Relaxed structures from a DFT study of La on Sc's site in ScAl7N8 (Cm)

They can include metastable forms and reference structures, such as a clean host or a free molecule. Learned potentials proposed many of the starting structures, and made any amorphous part.

A periodic cell (Al28LaN32Sc3, charge +2, net moment 2 μB), relaxed in DD-RSH-CAM:
64
Lattice="-5.0116 6.3218 5.4805 5.0116 6.3218 -5.4805 -5.0257 6.3218 -5.484" pbc="T T T"
Al 0.01 11.029 -8.169
N -0.649 9.47 -7.387
Al -2.522 9.485 -7.293
Al -2.444 12.645 -7.285
N -0.531 12.644 -7.3
Al -2.522 15.803 -7.293
N 2.054 6.324 -5.458
Sc 0.003 9.475 -5.488
N 2.053 9.491 -5.46
Sc -5.023 12.645 -5.468
N -2.959 12.643 -5.464
N -2.664 6.321 -5.446
Al 0.07 6.323 -5.419
Al -5.007 9.526 -5.414
N -3.052 9.469 -5.44
Al -5.006 15.766 -5.415
N -3.052 15.817 -5.44
N -0.55 7.81 -4.47
Al 2.532 7.953 -4.483
N -5.623 11.001 -4.476
Al -2.483 11.081 -4.533
N -0.6 11.143 -4.514
Al -2.482 14.207 -4.535
N -5.622 14.29 -4.476
Al -2.407 7.983 -4.446
N -5.635 8.069 -4.425
N -5.63 17.225 -4.429
Al 0.052 10.984 -2.811
N -3.085 4.724 -2.698
Al 0.034 4.776 -2.691
N 1.927 4.751 -2.686
Al -5.002 7.94 -2.687
N -3.086 7.92 -2.698
Al 0.033 7.87 -2.69
N 1.926 7.894 -2.685
Al -4.994 11.016 -2.737
N -3.103 11.026 -2.728
Al -4.993 14.273 -2.737
N -3.101 14.263 -2.728
N -0.753 12.642 -2.261
N -0.64 6.322 -1.907
N -5.66 9.498 -1.903
Al -7.344 12.644 -1.911
Al -2.683 12.644 -1.878
N -0.525 3.145 -1.796
Al -2.445 3.156 -1.795
Al -2.52 6.322 -1.815
Al -2.445 9.489 -1.795
N -0.525 9.498 -1.797
N -5.469 12.645 -1.802
Al -4.991 6.323 0.022
N -3.049 6.323 0.036
Sc -5.006 9.494 -0.006
N -2.955 9.477 0.022
Al -2.467 4.737 0.945
Al -2.466 7.907 0.945
N -5.61 7.826 0.964
Al -7.421 10.982 1.033
Al -2.477 11.016 0.996
N -5.564 11.159 1.011
Al -4.96 7.982 2.667
N -3.079 4.772 2.791
N -3.079 7.872 2.791
La -4.985 6.329 5.348

A periodic cell (Al28LaN32Sc3), relaxed in DD-RSH-CAM:
64
Lattice="-5.0116 6.3218 5.4805 5.0116 6.3218 -5.4805 -5.0257 6.3218 -5.484" pbc="T T T"
Al 0.003 11.003 -8.189
N -0.652 9.446 -7.391
Al -2.532 9.465 -7.311
Al -2.44 12.643 -7.303
N -0.528 12.643 -7.329
N -2.645 6.322 -5.483
N 1.999 6.321 -5.463
N -3.055 9.46 -5.455
Sc 0.015 9.479 -5.494
N 2.057 9.507 -5.492
Sc -5.011 12.644 -5.496
N -2.948 12.643 -5.479
N -3.055 15.827 -5.455
Al -0.007 6.321 -5.443
Al -5.017 9.519 -5.431
Al -5.017 15.768 -5.431
N -0.592 11.136 -4.551
N -0.507 7.842 -4.46
Al -2.376 7.907 -4.517
Al 2.499 7.946 -4.51
N -5.618 11.017 -4.499
Al -2.469 11.07 -4.547
Al -2.469 14.217 -4.547
N -5.619 14.27 -4.499
N -5.693 8.132 -4.409
N -5.693 17.154 -4.409
Al -4.985 11.036 -2.752
Al 0.005 11.079 -2.795
Al -4.985 14.25 -2.753
N -3.087 4.729 -2.739
N 1.929 4.749 -2.683
Al 0.038 4.757 -2.698
N -3.087 7.913 -2.739
Al 0.038 7.887 -2.698
N 1.929 7.894 -2.684
Al -5.008 7.962 -2.709
N -3.095 11.021 -2.746
N -3.094 14.266 -2.746
N -0.732 12.643 -2.13
N -0.646 6.322 -1.928
N -5.664 9.519 -1.91
Al -7.364 12.643 -1.856
N -5.469 12.643 -1.853
Al -2.577 12.643 -1.885
N -0.526 3.142 -1.814
Al -2.44 3.161 -1.829
Al -2.529 6.321 -1.844
Al -7.544 9.5 -1.831
Al -2.441 9.482 -1.828
N -0.527 9.502 -1.814
Al -4.999 6.322 0.007
N -3.053 6.321 0.009
Sc -4.997 9.486 -0.014
N -2.955 9.457 -0.011
La -9.976 12.644 -0.03
Al -2.47 4.742 0.94
N -5.604 7.829 0.93
Al -2.47 7.901 0.94
Al -2.512 11.018 0.971
Al -7.388 11.058 0.963
N -5.519 11.123 1.02
Al -5.007 7.886 2.685
N -3.087 4.773 2.761
N -3.088 7.87 2.761

A periodic cell (Al28LaN32Sc3, charge -1, net moment 1 μB), relaxed in DD-RSH-CAM:
64
Lattice="-5.0116 6.3218 5.4805 5.0116 6.3218 -5.4805 -5.0257 6.3218 -5.484" pbc="T T T"
Al 0.005 11.014 -8.219
N -0.642 9.454 -7.427
N -0.522 12.659 -7.358
Al -2.522 9.474 -7.325
Al -2.434 12.644 -7.314
N -2.649 6.318 -5.473
N 2.015 6.341 -5.469
La -4.968 6.401 -5.524
N -2.994 9.441 -5.459
Sc -0.015 9.483 -5.516
N 2.025 9.527 -5.502
Al -4.993 9.662 -5.491
N -2.905 12.67 -5.488
N -3.045 15.834 -5.45
Al 0.005 6.32 -5.414
Al -5.012 15.766 -5.441
Al -2.47 11.078 -4.573
N -0.587 11.145 -4.557
Al -2.466 14.225 -4.553
N -0.495 7.848 -4.466
Al -2.359 7.903 -4.513
Al 2.512 7.987 -4.518
N -5.604 14.261 -4.524
N -5.658 17.185 -4.45
N -5.686 8.219 -4.426
N -5.696 11.045 -4.411
N -3.103 7.93 -2.75
N -3.104 11.029 -2.759
Al -0.004 11.079 -2.795
Al -4.994 14.24 -2.779
N -3.111 14.257 -2.759
N -3.092 4.735 -2.737
N 1.972 4.753 -2.724
Al 0.039 7.904 -2.707
N 1.935 7.908 -2.688
Al -5.019 8.001 -2.727
Al -5.002 11.053 -2.727
Al 0.064 4.758 -2.586
N -0.739 12.632 -2.142
N -0.688 6.383 -1.962
N -0.569 3.071 -1.854
Al -2.543 6.34 -1.852
N -5.658 9.531 -1.873
Al -2.577 12.648 -1.897
Al -2.456 3.151 -1.84
Al -7.538 9.51 -1.819
Al -2.442 9.487 -1.841
N -0.531 9.508 -1.827
Al -7.361 12.644 -1.846
N -5.471 12.657 -1.823
Sc 0.038 6.231 -0.069
Al -5.012 6.331 -0.013
N -3.075 6.333 0
Sc -4.984 9.506 0.02
N -2.94 9.467 -0.02
N -5.598 7.831 0.918
Al -2.446 7.897 0.925
Al -2.481 11.032 0.949
Al -2.506 4.757 0.953
Al -7.376 11.065 0.979
N -5.506 11.132 1.071
Al -5.014 7.868 2.665
N -3.109 4.779 2.784
N -3.083 7.867 2.755

A periodic cell (Al28LaN32Sc3, charge -2), relaxed in DD-RSH-CAM:
64
Lattice="-5.0116 6.3218 5.4805 5.0116 6.3218 -5.4805 -5.0257 6.3218 -5.484" pbc="T T T"
Al 0.007 11.024 -8.242
N -0.632 9.461 -7.459
N -0.523 12.666 -7.377
Al -2.516 9.47 -7.329
Al -2.434 12.635 -7.322
N -2.65 6.3 -5.461
N 2.033 6.351 -5.475
La -4.965 6.496 -5.546
N -2.892 9.39 -5.457
Sc -0.064 9.471 -5.527
N 1.987 9.537 -5.508
Al -0.013 12.648 -5.512
N -2.886 12.682 -5.497
Al 0.031 6.303 -5.38
Al -5.008 15.775 -5.447
N -3.04 15.83 -5.443
Al -2.485 11.063 -4.604
N -0.587 11.144 -4.565
Al -2.465 14.224 -4.558
N -0.465 7.83 -4.454
Al -2.326 7.873 -4.498
Al 2.511 8.019 -4.518
N -5.608 14.273 -4.531
N -5.62 17.23 -4.491
N -5.693 8.288 -4.423
N -5.759 11.095 -4.336
N 2.011 4.747 -2.755
N -3.112 7.926 -2.752
N -3.116 11.02 -2.769
Al -0.015 11.062 -2.796
Al -5.005 14.232 -2.79
N -3.133 14.237 -2.774
N -3.094 4.73 -2.729
Al 0.047 7.906 -2.697
N 1.943 7.914 -2.684
Al -5.025 8.023 -2.732
Al -5.015 11.06 -2.702
Al 0.086 4.726 -2.453
N -0.752 12.601 -2.154
N -0.707 6.423 -1.956
N -0.621 2.961 -1.892
Al -2.584 12.641 -1.91
Al -2.478 3.127 -1.845
Al -2.545 6.339 -1.847
Al -7.533 9.51 -1.806
N -5.654 9.536 -1.838
Al -2.445 9.48 -1.85
N -0.536 9.505 -1.833
Al -7.356 12.631 -1.835
N -5.466 12.664 -1.787
Al 0.038 3.465 -0.079
Sc 0.045 6.186 -0.082
N -3.096 6.337 -0.003
N -2.927 9.473 -0.024
Sc -4.974 9.515 0.054
N -5.597 7.819 0.898
Al -2.438 7.89 0.918
Al -2.449 11.042 0.932
Al -2.537 4.765 0.965
Al -7.368 11.061 0.996
N -5.496 11.127 1.121
Al -5.023 7.827 2.638
N -3.131 4.771 2.805
N -3.083 7.849 2.752

A periodic cell (Al28LaN32Sc3, charge -3, net moment 1 μB), relaxed in DD-RSH-CAM:
64
Lattice="-5.0116 6.3218 5.4805 5.0116 6.3218 -5.4805 -5.0257 6.3218 -5.484" pbc="T T T"
Al 0.005 11.038 -8.241
N -0.631 9.481 -7.47
N -0.528 12.668 -7.382
Al -2.513 9.47 -7.338
Al -2.436 12.642 -7.33
Al -2.538 15.823 -7.287
N 2.109 6.385 -5.475
N -2.834 9.36 -5.464
Sc -0.087 9.43 -5.527
N 1.976 9.541 -5.494
Al -4.991 9.787 -5.516
Sc -4.965 12.503 -5.514
N -2.869 12.692 -5.503
Al -5.02 15.78 -5.462
N -3.065 15.829 -5.447
Al -2.478 11.053 -4.629
N -0.576 11.137 -4.591
Al -2.443 14.241 -4.571
Al -2.305 7.829 -4.508
N -0.445 7.755 -4.471
Al 2.522 8.029 -4.514
N -5.603 14.282 -4.542
N -5.609 17.24 -4.496
N -5.676 8.296 -4.418
N -5.758 11.102 -4.281
N 2 4.75 -2.76
N -3.101 7.915 -2.753
N -3.096 11.019 -2.804
Al -0.021 11.063 -2.819
N -3.128 14.246 -2.781
Al -5.008 14.258 -2.806
N -3.109 4.732 -2.702
Al 0.041 7.877 -2.709
N 1.93 7.908 -2.691
Al -5.024 8.016 -2.73
Al -5.006 11.069 -2.598
Al 0.068 4.717 -2.434
N -0.753 12.609 -2.193
N -0.699 6.419 -1.901
N -5.7 9.488 -1.857
Al -2.444 9.486 -1.857
N -0.535 9.5 -1.86
Al -2.582 12.636 -1.924
N -0.625 2.951 -1.841
Al -2.483 3.127 -1.828
Al -2.539 6.338 -1.827
Al -7.372 12.648 -1.843
N -5.511 12.744 -1.825
La 0.034 0.193 -0.087
Al -5.03 6.346 -0.031
N -3.099 6.334 0.007
N -2.879 9.452 -0.023
Sc -4.939 9.63 0.012
Al -4.938 12.503 0.049
N -7.698 12.596 0.012
N -5.583 7.859 0.876
Al -2.437 7.886 0.916
Al -2.442 11.047 0.913
Al -2.535 4.766 0.98
Al -7.402 11.052 1.015
N -5.567 11.11 1.233
Al -5.033 7.854 2.616
N -3.1 7.864 2.743
N -3.145 4.774 2.807

A periodic cell (Al28LaN32Sc3, charge +1, net moment 1 μB), relaxed in DD-RSH-CAM:
64
Lattice="-5.0116 6.3218 5.4805 5.0116 6.3218 -5.4805 -5.0257 6.3218 -5.484" pbc="T T T"
Al 0.02 11.024 -8.185
N -0.645 9.465 -7.393
Al -2.519 9.48 -7.298
Al -2.436 12.643 -7.291
N -0.523 12.643 -7.307
N -2.73 6.321 -5.467
N 2.021 6.321 -5.467
Sc 0.007 9.475 -5.493
N 2.058 9.498 -5.475
Sc -5.015 12.643 -5.48
N -2.951 12.643 -5.469
Al 0.009 6.321 -5.422
Al -4.997 9.515 -5.419
N -3.044 9.466 -5.447
Al -4.997 15.772 -5.419
N -3.044 15.82 -5.447
N -0.523 7.837 -4.459
Al -2.398 7.901 -4.505
Al 2.52 7.949 -4.497
N -5.616 11 -4.492
Al -2.478 11.07 -4.542
N -0.594 11.144 -4.524
Al -2.478 14.217 -4.542
N -5.616 14.286 -4.492
N -5.65 8.081 -4.423
N -5.65 17.205 -4.424
Al 0.057 10.986 -2.82
N -3.076 4.729 -2.719
Al 0.041 4.768 -2.699
N 1.935 4.751 -2.687
Al -4.992 7.941 -2.704
N -3.076 7.914 -2.719
Al 0.041 7.875 -2.699
N 1.935 7.892 -2.687
Al -4.999 11.022 -2.746
N -3.106 11.019 -2.739
Al -4.999 14.265 -2.746
N -3.106 14.267 -2.739
N -0.779 12.643 -2.303
N -0.633 6.321 -1.915
N -5.656 9.499 -1.912
Al -2.704 12.643 -1.888
N -0.523 3.141 -1.8
Al -2.443 3.165 -1.816
Al -2.515 6.321 -1.833
Al -7.531 9.485 -1.818
Al -2.443 9.477 -1.816
N -0.522 9.502 -1.8
Al -7.356 12.643 -1.834
N -5.463 12.643 -1.832
Al -4.986 6.321 0.013
N -3.044 6.321 0.022
Sc -5.004 9.489 -0.013
N -2.954 9.467 0.005
Al -2.461 4.739 0.942
Al -2.461 7.903 0.942
N -5.606 7.82 0.956
Al -2.491 11.016 0.983
Al -7.41 11.064 0.976
N -5.535 11.128 1.021
Al -4.955 7.978 2.66
N -3.074 4.77 2.778
N -3.074 7.873 2.778
La -5.012 6.322 5.319

A periodic cell (Al28LaN32Sc3, charge -4), relaxed in DD-RSH-CAM:
64
Lattice="-5.0116 6.3218 5.4805 5.0116 6.3218 -5.4805 -5.0257 6.3218 -5.484" pbc="T T T"
Al -0.009 11.053 -8.254
N -0.637 9.506 -7.483
Al -2.514 9.471 -7.355
N -0.533 12.673 -7.387
Al -2.44 12.648 -7.344
Al -2.542 15.824 -7.281
N 2.226 6.47 -5.481
N -2.799 9.327 -5.477
Sc -0.099 9.39 -5.535
N 1.972 9.557 -5.483
Al -4.974 9.798 -5.465
Sc -4.95 12.494 -5.475
N -2.855 12.698 -5.515
Al -0.027 12.665 -5.511
N -3.094 15.822 -5.453
Al -2.48 11.04 -4.656
N -0.574 11.116 -4.612
N -5.598 14.29 -4.559
Al -2.434 14.25 -4.581
N -0.429 7.691 -4.482
Al -2.287 7.786 -4.519
Al 2.553 8.063 -4.507
N -5.619 17.255 -4.514
N -5.646 8.331 -4.391
N -5.755 11.118 -4.224
N 1.983 4.756 -2.775
N -3.088 7.9 -2.757
N -3.077 11.018 -2.833
Al -0.027 11.054 -2.835
Al -5.01 14.291 -2.827
N -3.124 14.256 -2.79
N -3.133 4.732 -2.684
Al 0.043 7.85 -2.72
N 1.93 7.913 -2.696
Al -5.011 8.022 -2.712
Al -4.986 11.101 -2.484
Al 0.053 4.702 -2.416
N -0.745 12.603 -2.214
N -0.69 6.406 -1.865
Al -2.446 9.486 -1.87
N -0.537 9.486 -1.886
Al -2.577 12.637 -1.922
N -5.558 12.831 -1.861
N -0.621 2.934 -1.786
Al -2.482 3.128 -1.816
Al -2.535 6.329 -1.818
N -5.713 9.466 -1.835
Al -7.392 12.662 -1.849
La 0.002 0.231 -0.099
N -3.103 6.328 0.011
N -2.848 9.42 -0.036
Al -0.018 9.466 0.003
Sc -4.917 9.686 0.018
Al -4.904 12.4 -0.008
N -7.728 12.568 0.004
N -5.583 7.858 0.873
Al -2.432 7.877 0.912
Al -2.474 11.074 0.855
Al -2.529 4.772 0.994
Al -7.436 11.032 1.024
N -5.641 11.052 1.319
Al -5.043 7.862 2.61
N -3.12 7.876 2.728
N -3.155 4.773 2.809

A periodic cell (Al28LaN32Sc3, charge +2), relaxed in DD-RSH-CAM:
64
Lattice="-5.0116 6.3218 5.4805 5.0116 6.3218 -5.4805 -5.0257 6.3218 -5.484" pbc="T T T"
Al 0.04 11.043 -8.16
N -0.643 9.482 -7.401
Al -2.517 9.483 -7.304
Al -2.442 12.643 -7.288
N -0.526 12.643 -7.302
N 2.037 6.322 -5.482
N -3.039 9.461 -5.451
Sc 0.008 9.461 -5.497
N 2.073 9.473 -5.462
Sc -5.028 12.643 -5.468
N -2.965 12.643 -5.472
N -3.039 15.825 -5.451
N -2.852 6.321 -5.415
Al 0.024 6.322 -5.421
Al -4.97 9.505 -5.438
Al -4.971 15.783 -5.438
Al -2.487 11.072 -4.551
Al -2.486 14.215 -4.551
N -0.548 7.822 -4.468
Al -2.425 7.91 -4.482
Al 2.517 7.926 -4.492
N -5.61 10.967 -4.493
N -0.6 11.145 -4.544
N -5.61 14.32 -4.494
N -5.602 8.005 -4.424
N -5.601 17.284 -4.426
Al 0.059 10.976 -2.848
N -3.068 4.722 -2.696
Al 0.038 4.77 -2.703
N 1.935 4.754 -2.694
Al -4.971 7.922 -2.678
N -3.068 7.92 -2.695
Al 0.037 7.873 -2.704
N 1.935 7.889 -2.694
Al -5.007 11.013 -2.743
N -3.111 11.023 -2.743
Al -5.007 14.274 -2.743
N -3.111 14.263 -2.743
N -0.764 12.642 -2.335
N -0.621 6.321 -1.909
N -5.655 9.483 -1.92
Al -2.703 12.643 -1.917
N -0.518 3.128 -1.805
Al -2.437 3.153 -1.81
Al -2.501 6.321 -1.824
Al -7.529 9.481 -1.823
Al -2.438 9.49 -1.81
N -0.519 9.514 -1.805
Al -7.39 12.643 -1.842
N -5.499 12.643 -1.81
La -0.072 12.647 -0.291
Al -4.975 6.321 0.01
N -3.031 6.321 0.03
Sc -5.004 9.504 -0.017
N -2.939 9.492 0.019
Al -2.457 4.729 0.942
N -5.611 7.819 0.936
Al -2.456 7.914 0.941
Al -2.492 11.039 0.988
Al -7.437 11.054 0.998
N -5.559 11.143 1.012
Al -4.952 7.987 2.632
N -3.079 4.769 2.777
N -3.078 7.874 2.776
